Relaxed structures: Ni(111) on ZrN(110) (rock salt structure)

The metal film is strained to fit the substrate, and the learned potential PET-MAD placed it. DFT then relaxed the substrate's upper half and the film's two nearest planes, with the rest of the film rigid.

The substrate's slab alone (36 N and 36 Zr atoms), relaxed in r2SCAN+rVV10:
72
Lattice="6.4731 0 0 0 13.7314 0 0 0 27.13" pbc="T T F"
N 1.619 0.001 5.5
N 4.856 0.001 5.5
Zr 1.619 2.29 5.529
Zr 4.856 2.29 5.529
N 1.619 4.578 5.5
N 4.856 4.578 5.5
Zr 1.619 6.867 5.529
Zr 4.856 6.867 5.529
N 1.619 9.155 5.5
N 4.856 9.155 5.5
Zr 1.619 11.445 5.529
Zr 4.856 11.445 5.529
Zr 0.001 0.001 6.931
Zr 3.238 0.001 6.931
Zr 0.001 4.578 6.931
Zr 3.238 4.578 6.931
Zr 0.001 9.156 6.931
Zr 3.238 9.156 6.931
N 0.001 2.29 6.994
N 3.237 2.29 6.994
N 0.001 6.867 6.994
N 3.237 6.867 6.994
N 0.001 11.444 6.994
N 3.237 11.444 6.994
N 1.618 0 8.634
N 4.855 0 8.634
Zr 1.618 2.289 8.633
Zr 4.855 2.289 8.633
N 1.618 4.577 8.634
N 4.855 4.577 8.634
Zr 1.618 6.866 8.633
Zr 4.855 6.866 8.633
N 1.618 9.154 8.634
N 4.855 9.154 8.634
Zr 1.618 11.443 8.633
Zr 4.855 11.443 8.633
Zr 0 0 10.293
Zr 3.237 0 10.293
N 0 2.289 10.254
N 3.237 2.289 10.254
Zr 0 4.577 10.293
Zr 3.237 4.577 10.293
N 0 6.866 10.254
N 3.237 6.866 10.254
Zr 0 9.155 10.293
Zr 3.237 9.155 10.293
N 0 11.443 10.254
N 3.237 11.443 10.254
N 1.618 0 11.918
N 4.854 0 11.918
N 1.618 4.577 11.918
N 4.854 4.577 11.918
N 1.618 9.154 11.918
N 4.854 9.154 11.918
Zr 1.618 2.288 11.968
Zr 4.855 2.288 11.968
Zr 1.618 6.865 11.968
Zr 4.855 6.865 11.968
Zr 1.618 11.443 11.968
Zr 4.855 11.443 11.968
Zr 0 0 13.375
Zr 3.236 0 13.375
N 0 2.288 13.402
N 3.236 2.288 13.402
Zr 0 4.577 13.375
Zr 3.236 4.577 13.375
N 0 6.866 13.402
N 3.236 6.866 13.402
Zr 0 9.154 13.375
Zr 3.236 9.154 13.375
N 0 11.443 13.402
N 3.236 11.443 13.402

The strained film alone (68 Ni atoms), relaxed in r2SCAN+rVV10:
68
Lattice="6.4731 0 0 0 13.7314 0 0 0 27.13" pbc="T T F"
Ni 1.684 0.758 15.704
Ni 3.969 1.566 15.704
Ni 6.253 2.374 15.704
Ni 2.065 3.181 15.704
Ni 4.349 3.989 15.704
Ni 0.161 4.797 15.704
Ni 2.446 5.605 15.704
Ni 4.73 6.412 15.704
Ni 0.542 7.22 15.704
Ni 2.826 8.028 15.704
Ni 5.111 8.836 15.704
Ni 0.922 9.643 15.704
Ni 3.207 10.451 15.704
Ni 5.492 11.259 15.704
Ni 1.303 12.066 15.704
Ni 3.588 12.874 15.704
Ni 5.872 13.682 15.704
Ni 3.066 0.462 17.684
Ni 5.351 1.269 17.684
Ni 1.162 2.077 17.684
Ni 3.447 2.885 17.684
Ni 5.732 3.693 17.684
Ni 1.543 4.5 17.684
Ni 3.828 5.308 17.684
Ni 6.112 6.116 17.684
Ni 1.924 6.923 17.684
Ni 4.209 7.731 17.684
Ni 0.02 8.539 17.684
Ni 2.305 9.347 17.684
Ni 4.589 10.154 17.684
Ni 0.401 10.962 17.684
Ni 2.685 11.77 17.684
Ni 4.97 12.578 17.684
Ni 0.782 13.385 17.684
Ni 4.445 0.165 19.674
Ni 0.257 0.973 19.674
Ni 2.541 1.781 19.674
Ni 4.826 2.589 19.674
Ni 0.637 3.396 19.674
Ni 2.922 4.204 19.674
Ni 5.207 5.012 19.674
Ni 1.018 5.82 19.674
Ni 3.303 6.627 19.674
Ni 5.587 7.435 19.674
Ni 1.399 8.243 19.674
Ni 3.684 9.05 19.674
Ni 5.968 9.858 19.674
Ni 1.78 10.666 19.674
Ni 4.064 11.474 19.674
Ni 6.349 12.281 19.674
Ni 2.161 13.089 19.674
Ni 1.653 0.704 21.675
Ni 3.937 1.512 21.675
Ni 6.222 2.319 21.675
Ni 2.034 3.127 21.675
Ni 4.318 3.935 21.675
Ni 0.13 4.743 21.675
Ni 2.414 5.55 21.675
Ni 4.699 6.358 21.675
Ni 0.511 7.166 21.675
Ni 2.795 7.974 21.675
Ni 5.08 8.781 21.675
Ni 0.891 9.589 21.675
Ni 3.176 10.397 21.675
Ni 5.461 11.204 21.675
Ni 1.272 12.012 21.675
Ni 3.557 12.82 21.675
Ni 5.841 13.628 21.675
